Relaxed structures from a DFT study of Cl on an inner site of N in free-standing monolayer MoSi2N4

They can include metastable forms and reference structures, such as a clean host or a free molecule. Learned potentials proposed many of the starting structures, and made any amorphous part.

A slab (ClMo36N143Si72, charge +2), relaxed in r2SCAN+rVV10:
252
Lattice="17.3378 0 0 -8.6689 15.015 0 0 0 23" pbc="T T F"
N 1.447 0.833 7.906
N 4.339 0.832 7.907
N 7.225 0.835 7.916
N 10.112 0.835 7.916
N 12.998 0.832 7.907
N 15.89 0.833 7.906
N 0 3.339 7.906
N 2.893 3.339 7.907
N 5.78 3.337 7.918
N 8.669 3.338 7.918
N 11.558 3.337 7.918
N 14.445 3.339 7.907
N -1.446 5.845 7.907
N 1.445 5.845 7.907
N 4.335 5.839 7.918
N 7.224 5.839 7.918
N 10.113 5.839 7.918
N 13.002 5.839 7.919
N -2.891 8.342 7.916
N 0 8.343 7.916
N 2.89 8.342 7.916
N 5.78 8.341 7.918
N 8.669 8.341 7.918
N 11.558 8.341 7.918
N -4.335 10.843 7.916
N -1.445 10.844 7.915
N 1.444 10.844 7.915
N 4.334 10.843 7.916
N 7.224 10.843 7.918
N 10.113 10.843 7.918
N -5.775 13.343 7.907
N -2.888 13.346 7.916
N 0 13.347 7.915
N 2.888 13.346 7.916
N 5.774 13.343 7.907
N 8.669 13.343 7.906
Si 0 1.668 8.381
Si 2.897 1.668 8.371
Si 5.783 1.669 8.396
Si 8.669 1.67 8.399
Si 11.554 1.669 8.396
Si 14.44 1.668 8.371
Si -1.449 4.178 8.371
Si 1.448 4.178 8.371
Si 4.339 4.174 8.399
Si 7.226 4.173 8.401
Si 10.112 4.173 8.401
Si 12.998 4.174 8.399
Si -2.893 6.677 8.396
Si 0 6.678 8.393
Si 2.892 6.677 8.396
Si 5.781 6.674 8.401
Si 8.669 6.673 8.401
Si 11.556 6.674 8.401
Si -4.336 9.175 8.399
Si -1.446 9.177 8.398
Si 1.445 9.177 8.398
Si 4.335 9.175 8.399
Si 7.224 9.174 8.401
Si 10.113 9.174 8.401
Si -5.778 11.674 8.396
Si -2.889 11.677 8.398
Si 0 11.678 8.398
Si 2.888 11.677 8.398
Si 5.777 11.674 8.396
Si 8.669 11.673 8.399
Si -7.22 14.174 8.371
Si -4.331 14.179 8.393
Si -1.443 14.181 8.398
Si 1.443 14.181 8.398
Si 4.33 14.179 8.393
Si 7.22 14.174 8.371
N 0 1.668 10.123
N 2.911 1.673 10.12
N 5.781 1.67 10.139
N 8.669 1.67 10.14
N 11.556 1.67 10.139
N 14.426 1.673 10.12
N -1.46 4.188 10.12
N 1.459 4.188 10.119
N 4.336 4.172 10.144
N 7.224 4.173 10.142
N 10.113 4.173 10.142
N 13.001 4.172 10.144
N -2.893 6.674 10.139
N 0 6.67 10.136
N 2.892 6.674 10.139
N 5.781 6.673 10.142
N 8.669 6.673 10.142
N 11.557 6.673 10.142
N -4.336 9.175 10.14
N -1.446 9.175 10.138
N 1.445 9.175 10.138
N 4.336 9.175 10.14
N 7.225 9.175 10.142
N 10.112 9.175 10.142
N -5.78 11.676 10.139
N -2.891 11.678 10.138
N 0 11.678 10.138
N 2.89 11.678 10.138
N 5.779 11.676 10.139
N 8.669 11.676 10.144
N -7.217 14.16 10.119
N -4.337 14.183 10.136
N -1.445 14.182 10.138
N 1.445 14.182 10.138
N 4.337 14.182 10.136
N 7.217 14.16 10.119
Mo 1.503 2.536 11.331
Mo 15.834 2.536 11.331
Mo 8.669 14.948 11.331
Mo 2.889 0 11.378
Mo 5.78 0 11.381
Mo 8.669 0.001 11.382
Mo 11.557 0 11.381
Mo 14.448 0 11.378
Mo 4.345 2.502 11.388
Mo 7.226 2.504 11.384
Mo 10.111 2.504 11.384
Mo 12.992 2.502 11.389
Mo -2.895 5.015 11.388
Mo 0 5.005 11.378
Mo 2.894 5.015 11.388
Mo 5.782 5.007 11.387
Mo 8.669 5.006 11.386
Mo 11.556 5.006 11.387
Mo -4.337 7.509 11.384
Mo -1.446 7.509 11.381
Mo 1.445 7.509 11.381
Mo 4.336 7.509 11.384
Mo 7.225 7.507 11.386
Mo 10.113 7.507 11.386
Mo -5.779 10.007 11.384
Mo -2.89 10.01 11.382
Mo 0 10.01 11.381
Mo 2.89 10.01 11.382
Mo 5.779 10.007 11.384
Mo 8.669 10.007 11.387
Mo -7.218 12.504 11.388
Mo -4.334 12.511 11.381
Mo -1.445 12.513 11.381
Mo 1.445 12.513 11.381
Mo 4.334 12.511 11.381
Mo 7.218 12.503 11.388
N 2.882 1.666 12.639
N 5.782 1.667 12.628
N 8.669 1.669 12.628
N 11.555 1.667 12.628
N 14.455 1.666 12.639
N -1.439 4.166 12.639
N 1.439 4.166 12.639
N 4.334 4.171 12.632
N 7.224 4.171 12.63
N 10.113 4.171 12.631
N 13.003 4.171 12.632
N -2.891 6.677 12.628
N 0 6.668 12.622
N 2.89 6.677 12.628
N 5.779 6.674 12.631
N 8.669 6.673 12.631
N 11.558 6.674 12.631
N -4.335 9.176 12.628
N -1.445 9.175 12.625
N 1.445 9.175 12.625
N 4.334 9.176 12.628
N 7.224 9.176 12.63
N 10.113 9.175 12.63
N -5.777 11.676 12.628
N -2.891 11.679 12.625
N 0 11.678 12.625
N 2.89 11.679 12.625
N 5.776 11.676 12.628
N 8.669 11.678 12.632
N -7.226 14.188 12.639
N -4.339 14.184 12.622
N -1.446 14.181 12.625
N 1.445 14.181 12.625
N 4.339 14.184 12.622
N 7.225 14.188 12.639
Cl 0 1.669 12.828
Si 2.912 1.679 14.385
Si 5.789 1.67 14.365
Si 8.669 1.669 14.366
Si 11.548 1.67 14.365
Si 14.425 1.679 14.385
Si -1.466 4.186 14.385
Si 1.465 4.186 14.385
Si 4.347 4.178 14.37
Si 7.228 4.173 14.369
Si 10.11 4.173 14.369
Si 12.99 4.178 14.37
Si -2.896 6.682 14.365
Si 0 6.682 14.359
Si 2.896 6.682 14.365
Si 5.783 6.676 14.369
Si 8.669 6.673 14.37
Si 11.555 6.676 14.369
Si -4.335 9.176 14.366
Si -1.446 9.179 14.363
Si 1.445 9.179 14.363
Si 4.335 9.176 14.366
Si 7.224 9.172 14.369
Si 10.114 9.172 14.369
Si -5.775 11.669 14.365
Si -2.888 11.677 14.363
Si 0 11.679 14.363
Si 2.887 11.677 14.363
Si 5.775 11.669 14.365
Si 8.669 11.663 14.37
Si -7.222 14.156 14.385
Si -4.327 14.177 14.359
Si -1.442 14.18 14.363
Si 1.442 14.18 14.363
Si 4.326 14.176 14.359
Si 7.221 14.156 14.385
N 0 8.342 14.848
N -1.445 10.845 14.849
N 1.444 10.845 14.849
N -2.89 13.347 14.848
N 0 13.346 14.849
N 2.889 13.347 14.848
N 4.338 0.832 14.851
N 7.225 0.833 14.852
N 10.112 0.833 14.852
N 13 0.832 14.851
N 2.892 3.338 14.87
N 5.78 3.335 14.855
N 8.669 3.336 14.855
N 11.557 3.335 14.855
N 14.445 3.338 14.87
N -1.445 5.843 14.851
N 1.445 5.843 14.851
N 4.334 5.841 14.855
N 7.224 5.839 14.856
N 10.114 5.839 14.856
N 13.004 5.841 14.855
N -2.889 8.343 14.852
N 2.889 8.343 14.852
N 5.778 8.342 14.855
N 8.669 8.342 14.856
N 11.559 8.342 14.855
N -4.333 10.844 14.852
N 4.332 10.844 14.852
N 7.222 10.844 14.855
N 10.115 10.844 14.855
N -5.776 13.345 14.851
N 5.776 13.345 14.851
N 8.669 13.344 14.87
N 1.468 0.821 14.999
N 15.869 0.821 15
N 0 3.364 14.999
Si 0 1.668 15.094

A slab (ClMo36N143Si72), relaxed in r2SCAN+rVV10:
252
Lattice="17.3378 0 0 -8.6689 15.015 0 0 0 23" pbc="T T F"
N 1.444 0.834 7.487
N 4.336 0.833 7.481
N 7.224 0.834 7.484
N 10.113 0.834 7.484
N 13.001 0.833 7.482
N 15.893 0.834 7.487
N 0 3.337 7.487
N 2.891 3.338 7.482
N 5.779 3.337 7.486
N 8.668 3.337 7.484
N 11.558 3.337 7.486
N 14.446 3.338 7.482
N -1.445 5.842 7.482
N 1.444 5.842 7.481
N 4.334 5.839 7.486
N 7.224 5.839 7.484
N 10.113 5.839 7.484
N 13.003 5.839 7.486
N -2.89 8.342 7.484
N 0 8.342 7.485
N 2.889 8.342 7.484
N 5.779 8.342 7.484
N 8.668 8.342 7.484
N 11.558 8.342 7.484
N -4.335 10.844 7.484
N -1.445 10.844 7.484
N 1.444 10.844 7.484
N 4.334 10.844 7.484
N 7.224 10.844 7.486
N 10.113 10.844 7.486
N -5.778 13.346 7.481
N -2.89 13.347 7.485
N 0 13.347 7.484
N 2.889 13.347 7.485
N 5.777 13.346 7.481
N 8.669 13.345 7.482
Si 0 1.669 7.988
Si 2.893 1.668 7.971
Si 5.781 1.669 7.981
Si 8.668 1.669 7.98
Si 11.556 1.669 7.981
Si 14.444 1.668 7.971
Si -1.447 4.174 7.971
Si 1.446 4.174 7.971
Si 4.336 4.172 7.984
Si 7.224 4.172 7.981
Si 10.113 4.172 7.981
Si 13.001 4.172 7.984
Si -2.891 6.675 7.981
Si 0 6.675 7.981
Si 2.89 6.675 7.981
Si 5.78 6.674 7.981
Si 8.668 6.674 7.98
Si 11.557 6.674 7.981
Si -4.335 9.176 7.98
Si -1.445 9.176 7.981
Si 1.445 9.176 7.981
Si 4.334 9.176 7.98
Si 7.224 9.175 7.981
Si 10.113 9.175 7.981
Si -5.779 11.677 7.981
Si -2.89 11.678 7.981
Si 0 11.678 7.981
Si 2.889 11.678 7.981
Si 5.778 11.677 7.981
Si 8.668 11.676 7.984
Si -7.222 14.178 7.971
Si -4.333 14.18 7.981
Si -1.445 14.181 7.981
Si 1.444 14.181 7.981
Si 4.333 14.18 7.981
Si 7.222 14.178 7.971
N 0 1.668 9.723
N 2.903 1.671 9.708
N 5.78 1.669 9.715
N 8.669 1.669 9.714
N 11.557 1.669 9.715
N 14.434 1.671 9.708
N -1.454 4.181 9.708
N 1.453 4.181 9.708
N 4.334 4.171 9.719
N 7.224 4.172 9.715
N 10.113 4.172 9.715
N 13.003 4.171 9.719
N -2.891 6.674 9.715
N 0 6.671 9.716
N 2.89 6.675 9.715
N 5.78 6.673 9.715
N 8.668 6.673 9.714
N 11.557 6.673 9.715
N -4.335 9.176 9.713
N -1.445 9.176 9.714
N 1.444 9.176 9.714
N 4.334 9.176 9.714
N 7.225 9.176 9.715
N 10.112 9.176 9.715
N -5.779 11.677 9.715
N -2.89 11.679 9.714
N 0 11.679 9.714
N 2.889 11.679 9.714
N 5.778 11.677 9.715
N 8.668 11.678 9.719
N -7.22 14.168 9.708
N -4.337 14.182 9.716
N -1.445 14.181 9.714
N 1.445 14.181 9.714
N 4.336 14.183 9.716
N 7.219 14.168 9.708
Mo 1.488 2.528 10.936
Mo 15.849 2.528 10.936
Mo 8.669 14.965 10.936
Mo 2.887 0.002 10.963
Mo 5.779 0.001 10.959
Mo 8.668 0 10.958
Mo 11.558 0.001 10.959
Mo 14.45 0.002 10.963
Mo 4.34 2.502 10.965
Mo 7.225 2.504 10.958
Mo 10.112 2.504 10.958
Mo 12.997 2.502 10.966
Mo -2.892 5.011 10.965
Mo -0.001 5.002 10.963
Mo 2.891 5.011 10.965
Mo 5.779 5.006 10.961
Mo 8.668 5.006 10.959
Mo 11.557 5.006 10.961
Mo -4.337 7.509 10.958
Mo -1.446 7.508 10.959
Mo 1.445 7.508 10.959
Mo 4.336 7.509 10.958
Mo 7.224 7.507 10.959
Mo 10.113 7.507 10.959
Mo -5.78 10.008 10.958
Mo -2.89 10.01 10.958
Mo 0 10.01 10.959
Mo 2.889 10.01 10.958
Mo 5.779 10.008 10.958
Mo 8.668 10.009 10.961
Mo -7.22 12.508 10.965
Mo -4.335 12.512 10.959
Mo -1.445 12.513 10.959
Mo 1.444 12.513 10.959
Mo 4.334 12.512 10.959
Mo 7.22 12.508 10.965
N 2.892 1.67 12.216
N 5.784 1.669 12.201
N 8.668 1.669 12.201
N 11.553 1.669 12.201
N 14.445 1.67 12.217
N -1.448 4.173 12.216
N 1.447 4.173 12.216
N 4.335 4.171 12.207
N 7.224 4.171 12.203
N 10.113 4.171 12.203
N 13.002 4.171 12.208
N -2.893 6.678 12.201
N 0 6.672 12.202
N 2.892 6.678 12.201
N 5.78 6.674 12.203
N 8.668 6.674 12.203
N 11.557 6.674 12.203
N -4.336 9.176 12.201
N -1.445 9.176 12.202
N 1.445 9.176 12.202
N 4.335 9.176 12.201
N 7.224 9.175 12.203
N 10.113 9.175 12.203
N -5.778 11.674 12.201
N -2.89 11.678 12.202
N 0 11.678 12.202
N 2.889 11.678 12.202
N 5.777 11.674 12.201
N 8.669 11.678 12.207
N -7.224 14.178 12.216
N -4.336 14.182 12.202
N -1.445 14.181 12.202
N 1.444 14.181 12.202
N 4.335 14.182 12.202
N 7.223 14.178 12.216
Cl 0 1.668 12.498
Si 5.777 1.668 13.939
Si 8.668 1.669 13.938
Si 11.56 1.668 13.939
Si 4.325 4.166 13.946
Si 7.222 4.171 13.939
Si 10.115 4.171 13.939
Si 13.012 4.165 13.947
Si -2.889 6.672 13.939
Si 0 6.668 13.943
Si 2.888 6.672 13.939
Si 5.778 6.672 13.939
Si 8.668 6.673 13.939
Si 11.559 6.672 13.939
Si -4.335 9.176 13.938
Si -1.445 9.175 13.939
Si 1.444 9.175 13.939
Si 4.334 9.176 13.938
Si 7.224 9.178 13.939
Si 10.113 9.178 13.939
Si -5.78 11.68 13.939
Si -2.891 11.679 13.939
Si 0 11.678 13.938
Si 2.89 11.679 13.939
Si 5.779 11.681 13.939
Si 8.668 11.689 13.946
Si -4.339 14.184 13.943
Si -1.446 14.182 13.939
Si 1.445 14.182 13.939
Si 4.338 14.184 13.944
Si 2.857 1.654 13.986
Si 14.48 1.654 13.987
Si -1.416 4.15 13.986
Si 1.415 4.15 13.986
Si -7.228 14.217 13.986
Si 7.227 14.217 13.986
N 4.342 0.836 14.426
N 7.225 0.835 14.43
N 10.112 0.835 14.43
N 12.994 0.836 14.427
N 2.886 3.335 14.447
N 5.778 3.337 14.431
N 8.668 3.337 14.431
N 11.559 3.337 14.431
N 14.451 3.334 14.447
N -1.451 5.845 14.426
N 1.45 5.846 14.427
N 4.334 5.838 14.431
N 7.224 5.839 14.432
N 10.113 5.839 14.432
N 13.003 5.838 14.431
N -2.892 8.343 14.43
N 0 8.342 14.429
N 2.891 8.343 14.43
N 5.779 8.342 14.431
N 8.668 8.342 14.432
N 11.558 8.342 14.431
N -4.335 10.843 14.43
N -1.445 10.844 14.431
N 1.445 10.844 14.431
N 4.334 10.843 14.43
N 7.224 10.845 14.431
N 10.113 10.845 14.431
N -5.777 13.339 14.427
N -2.89 13.347 14.429
N 0 13.347 14.431
N 2.889 13.347 14.429
N 5.776 13.339 14.427
N 8.668 13.352 14.446
N 1.48 0.814 14.567
N 15.857 0.814 14.567
N 0 3.378 14.566
Si 0 1.669 15.519

A slab (ClMo36N143Si72), relaxed in r2SCAN+rVV10:
252
Lattice="17.3378 0 0 -8.6689 15.015 0 0 0 23" pbc="T T F"
N 1.444 0.834 7.486
N 4.336 0.833 7.48
N 7.224 0.834 7.483
N 10.113 0.834 7.483
N 13.001 0.833 7.48
N 15.893 0.834 7.486
N 0 3.337 7.486
N 2.891 3.338 7.481
N 5.779 3.337 7.485
N 8.669 3.337 7.483
N 11.558 3.337 7.485
N 14.446 3.338 7.481
N -1.445 5.841 7.48
N 1.444 5.841 7.48
N 4.334 5.839 7.485
N 7.224 5.839 7.483
N 10.113 5.839 7.483
N 13.003 5.839 7.485
N -2.89 8.342 7.483
N 0 8.342 7.484
N 2.889 8.342 7.483
N 5.779 8.342 7.483
N 8.669 8.342 7.483
N 11.558 8.342 7.483
N -4.335 10.844 7.483
N -1.445 10.844 7.483
N 1.444 10.844 7.483
N 4.334 10.844 7.483
N 7.224 10.844 7.485
N 10.113 10.844 7.485
N -5.778 13.346 7.48
N -2.89 13.347 7.484
N 0 13.347 7.483
N 2.889 13.347 7.484
N 5.777 13.346 7.48
N 8.669 13.345 7.481
Si 0 1.668 7.987
Si 2.893 1.668 7.97
Si 5.781 1.669 7.98
Si 8.669 1.669 7.979
Si 11.556 1.669 7.98
Si 14.444 1.668 7.97
Si -1.447 4.174 7.97
Si 1.446 4.174 7.97
Si 4.336 4.172 7.983
Si 7.224 4.172 7.98
Si 10.113 4.172 7.98
Si 13.001 4.172 7.983
Si -2.891 6.675 7.98
Si 0 6.675 7.98
Si 2.89 6.675 7.98
Si 5.78 6.674 7.98
Si 8.669 6.673 7.98
Si 11.557 6.674 7.98
Si -4.335 9.176 7.979
Si -1.445 9.176 7.98
Si 1.445 9.176 7.98
Si 4.334 9.176 7.979
Si 7.224 9.175 7.98
Si 10.113 9.175 7.98
Si -5.779 11.677 7.98
Si -2.89 11.678 7.98
Si 0 11.678 7.98
Si 2.889 11.678 7.98
Si 5.778 11.677 7.98
Si 8.669 11.676 7.983
Si -7.222 14.178 7.97
Si -4.333 14.18 7.98
Si -1.445 14.181 7.98
Si 1.444 14.181 7.98
Si 4.333 14.18 7.98
Si 7.222 14.178 7.97
N 0 1.668 9.722
N 2.903 1.671 9.707
N 5.78 1.669 9.714
N 8.669 1.669 9.713
N 11.557 1.669 9.714
N 14.434 1.671 9.707
N -1.454 4.181 9.707
N 1.453 4.181 9.707
N 4.334 4.171 9.718
N 7.224 4.172 9.714
N 10.113 4.172 9.714
N 13.003 4.171 9.718
N -2.891 6.674 9.714
N 0 6.671 9.715
N 2.89 6.674 9.714
N 5.78 6.673 9.714
N 8.669 6.673 9.713
N 11.557 6.673 9.714
N -4.335 9.176 9.713
N -1.445 9.176 9.714
N 1.444 9.176 9.714
N 4.334 9.176 9.713
N 7.225 9.175 9.714
N 10.112 9.175 9.714
N -5.779 11.677 9.714
N -2.89 11.679 9.714
N 0 11.678 9.714
N 2.889 11.679 9.714
N 5.778 11.677 9.714
N 8.668 11.678 9.718
N -7.22 14.168 9.707
N -4.337 14.182 9.715
N -1.445 14.181 9.713
N 1.445 14.181 9.714
N 4.336 14.182 9.715
N 7.219 14.168 9.707
Mo 1.488 2.528 10.935
Mo 15.849 2.528 10.935
Mo 8.669 14.965 10.935
Mo 2.887 0.001 10.962
Mo 5.779 0 10.958
Mo 8.669 0 10.958
Mo 11.558 0 10.958
Mo 14.45 0.001 10.962
Mo 4.34 2.501 10.965
Mo 7.225 2.503 10.957
Mo 10.112 2.503 10.957
Mo 12.997 2.502 10.965
Mo -2.892 5.011 10.965
Mo 0 5.002 10.962
Mo 2.891 5.011 10.965
Mo 5.779 5.005 10.96
Mo 8.669 5.006 10.958
Mo 11.558 5.005 10.96
Mo -4.336 7.508 10.957
Mo -1.446 7.508 10.958
Mo 1.445 7.508 10.958
Mo 4.336 7.509 10.957
Mo 7.224 7.507 10.958
Mo 10.113 7.507 10.958
Mo -5.78 10.008 10.957
Mo -2.89 10.01 10.958
Mo 0 10.01 10.958
Mo 2.889 10.01 10.958
Mo 5.779 10.008 10.957
Mo 8.669 10.009 10.96
Mo -7.22 12.508 10.965
Mo -4.335 12.512 10.958
Mo -1.445 12.513 10.958
Mo 1.445 12.513 10.958
Mo 4.334 12.512 10.958
Mo 7.22 12.508 10.965
N 2.892 1.67 12.216
N 5.784 1.669 12.201
N 8.669 1.669 12.201
N 11.553 1.669 12.201
N 14.445 1.67 12.216
N -1.448 4.173 12.216
N 1.447 4.173 12.216
N 4.334 4.171 12.207
N 7.224 4.171 12.202
N 10.113 4.171 12.202
N 13.003 4.171 12.207
N -2.893 6.678 12.201
N 0 6.672 12.201
N 2.892 6.678 12.201
N 5.78 6.674 12.202
N 8.669 6.673 12.203
N 11.557 6.674 12.202
N -4.336 9.175 12.201
N -1.445 9.176 12.201
N 1.445 9.176 12.201
N 4.335 9.175 12.201
N 7.224 9.175 12.202
N 10.113 9.175 12.202
N -5.777 11.673 12.201
N -2.89 11.678 12.201
N 0 11.678 12.202
N 2.889 11.678 12.201
N 5.777 11.673 12.201
N 8.669 11.678 12.207
N -7.224 14.178 12.216
N -4.336 14.182 12.201
N -1.445 14.181 12.201
N 1.445 14.181 12.201
N 4.336 14.182 12.201
N 7.223 14.178 12.216
Cl 0 1.668 12.498
Si 5.777 1.668 13.938
Si 8.669 1.669 13.937
Si 11.56 1.668 13.938
Si 4.325 4.165 13.946
Si 7.222 4.171 13.939
Si 10.115 4.171 13.939
Si 13.012 4.166 13.946
Si -2.889 6.672 13.938
Si 0 6.668 13.943
Si 2.888 6.672 13.938
Si 5.778 6.672 13.939
Si 8.669 6.673 13.938
Si 11.559 6.672 13.939
Si -4.335 9.176 13.937
Si -1.445 9.175 13.938
Si 1.445 9.175 13.938
Si 4.334 9.176 13.937
Si 7.224 9.178 13.939
Si 10.113 9.178 13.939
Si -5.78 11.68 13.938
Si -2.891 11.679 13.938
Si 0 11.678 13.938
Si 2.89 11.679 13.938
Si 5.78 11.68 13.938
Si 8.669 11.689 13.946
Si -4.339 14.183 13.943
Si -1.446 14.182 13.938
Si 1.445 14.182 13.938
Si 4.338 14.183 13.943
Si 2.857 1.653 13.986
Si 14.48 1.653 13.986
Si -1.416 4.15 13.986
Si 1.415 4.15 13.986
Si -7.228 14.217 13.986
Si 7.227 14.217 13.986
N 4.342 0.835 14.426
N 7.225 0.835 14.43
N 10.112 0.835 14.43
N 12.995 0.835 14.426
N 2.886 3.335 14.446
N 5.778 3.337 14.431
N 8.668 3.337 14.431
N 11.559 3.337 14.431
N 14.451 3.335 14.446
N -1.45 5.846 14.426
N 1.449 5.846 14.426
N 4.334 5.838 14.431
N 7.224 5.839 14.432
N 10.113 5.839 14.432
N 13.003 5.838 14.431
N -2.891 8.342 14.43
N 0 8.342 14.429
N 2.891 8.342 14.43
N 5.779 8.341 14.431
N 8.669 8.342 14.432
N 11.558 8.341 14.431
N -4.335 10.843 14.43
N -1.445 10.844 14.43
N 1.445 10.844 14.43
N 4.334 10.843 14.43
N 7.224 10.845 14.431
N 10.113 10.845 14.431
N -5.777 13.339 14.426
N -2.89 13.347 14.429
N 0 13.347 14.43
N 2.889 13.347 14.429
N 5.776 13.339 14.426
N 8.669 13.351 14.446
N 1.48 0.814 14.567
N 15.857 0.814 14.567
N 0 3.378 14.567
Si 0 1.668 15.52
